Relaxed structures: In0.125Ga0.875N/Al0.4375Ga0.5625N on GaN(10−10)

Each layer is strained to the substrate's lattice, and an alloy is one quasirandom cell.

A superlattice of the two layers (Al14Ga46In4N64), relaxed in r2SCAN:
128
Lattice="10.362 0 0 0 6.364 0 0 0 22.0955" pbc="T T T"
N 0.627 1.715 0.812
Ga 3.914 1.622 0.879
Ga 9.054 1.618 0.938
N 0.602 4.652 0.866
Ga 3.927 4.742 0.894
Ga 9.037 4.749 0.946
N 5.868 1.597 0.962
N 5.879 4.768 0.967
N 3.357 0.001 1.715
In 1.255 0.008 1.85
Ga 6.529 0.004 1.882
N 8.492 0.005 1.897
Ga 1.298 3.177 1.872
N 3.266 3.181 1.891
Ga 6.476 3.179 1.916
N 8.419 3.178 1.918
In 3.924 0.001 3.732
N 0.666 3.179 3.735
N 6.034 0.001 3.759
Ga 9.048 0.001 3.786
Ga 3.876 3.182 3.77
N 5.837 3.182 3.769
Ga 9.082 3.181 3.756
N 0.631 0.002 3.857
Ga 1.268 1.601 4.725
Ga 6.521 1.609 4.712
N 8.455 1.609 4.715
Ga 1.268 4.762 4.722
Ga 6.521 4.756 4.712
N 8.455 4.755 4.714
N 3.205 1.677 4.769
N 3.205 4.687 4.77
N 0.605 1.495 6.527
N 0.607 4.87 6.526
Ga 3.925 1.586 6.563
N 5.879 1.587 6.56
Ga 9.047 1.57 6.571
Ga 3.924 4.779 6.567
N 5.878 4.778 6.561
Ga 9.048 4.794 6.571
N 3.368 3.181 7.442
Ga 1.302 0.001 7.512
N 3.269 0.003 7.533
Ga 6.473 0.001 7.526
N 8.412 0 7.534
Ga 6.524 3.182 7.499
N 8.484 3.182 7.524
In 1.267 3.182 7.566
N 0.656 0.004 9.368
Ga 3.871 0.004 9.413
N 5.832 0.001 9.382
Ga 9.072 0.003 9.372
N 6.034 3.181 9.376
Ga 9.035 3.178 9.418
In 3.925 3.173 9.453
N 0.62 3.176 9.58
Ga 6.501 1.572 10.34
N 8.444 1.57 10.338
Ga 6.514 4.793 10.328
N 8.455 4.793 10.331
Ga 1.268 1.548 10.402
Ga 1.253 4.813 10.389
N 3.187 4.878 10.416
N 3.209 1.48 10.471
N 0.649 1.541 12.247
Al 3.861 1.566 12.224
N 5.779 1.627 12.172
Ga 9.054 1.592 12.186
N 5.838 4.737 12.166
N 0.655 4.825 12.235
Ga 3.868 4.797 12.219
Ga 9.053 4.772 12.184
N 3.212 0.035 13.143
Ga 6.435 0.004 13.068
N 8.388 0.001 13.072
N 3.258 3.147 13.1
Ga 1.289 3.185 13.093
Al 6.44 3.177 13.066
N 8.362 3.18 13.107
Al 1.299 6.363 13.12
N 5.771 3.184 14.843
N 0.597 3.224 14.92
Al 3.862 3.188 14.895
Al 9.043 3.187 14.88
N 0.681 6.323 14.9
Al 3.842 6.358 14.915
N 5.749 6.362 14.891
Ga 9.067 6.358 14.891
N 3.262 1.599 15.749
Ga 1.287 1.599 15.781
Ga 6.452 1.593 15.771
N 8.428 1.624 15.756
N 8.409 4.739 15.762
Al 1.292 4.766 15.791
N 3.223 4.765 15.787
Ga 6.439 4.77 15.782
N 0.662 1.621 17.619
Ga 3.874 1.591 17.603
N 5.843 1.555 17.622
Ga 9.048 1.587 17.606
N 0.676 4.742 17.578
Al 3.854 4.772 17.59
N 5.771 4.809 17.62
Ga 9.059 4.776 17.6
Al 1.3 3.187 18.468
N 3.216 3.22 18.487
Ga 6.44 3.19 18.501
N 8.396 3.186 18.496
N 3.257 6.326 18.506
Ga 1.29 6.36 18.499
Al 6.444 6.355 18.506
N 8.371 6.358 18.538
N 0.684 3.148 20.236
N 0.605 0.036 20.334
Al 3.865 0 20.298
N 5.774 0.001 20.281
Al 9.052 0.002 20.312
Al 3.846 3.181 20.274
N 5.752 3.18 20.324
Ga 9.078 3.18 20.31
N 3.213 1.6 21.131
N 3.269 4.764 21.144
Al 1.287 1.614 21.161
Ga 6.463 1.589 21.202
N 8.421 1.559 21.189
Ga 1.291 4.753 21.168
Ga 6.461 4.774 21.203
N 8.427 4.805 21.189
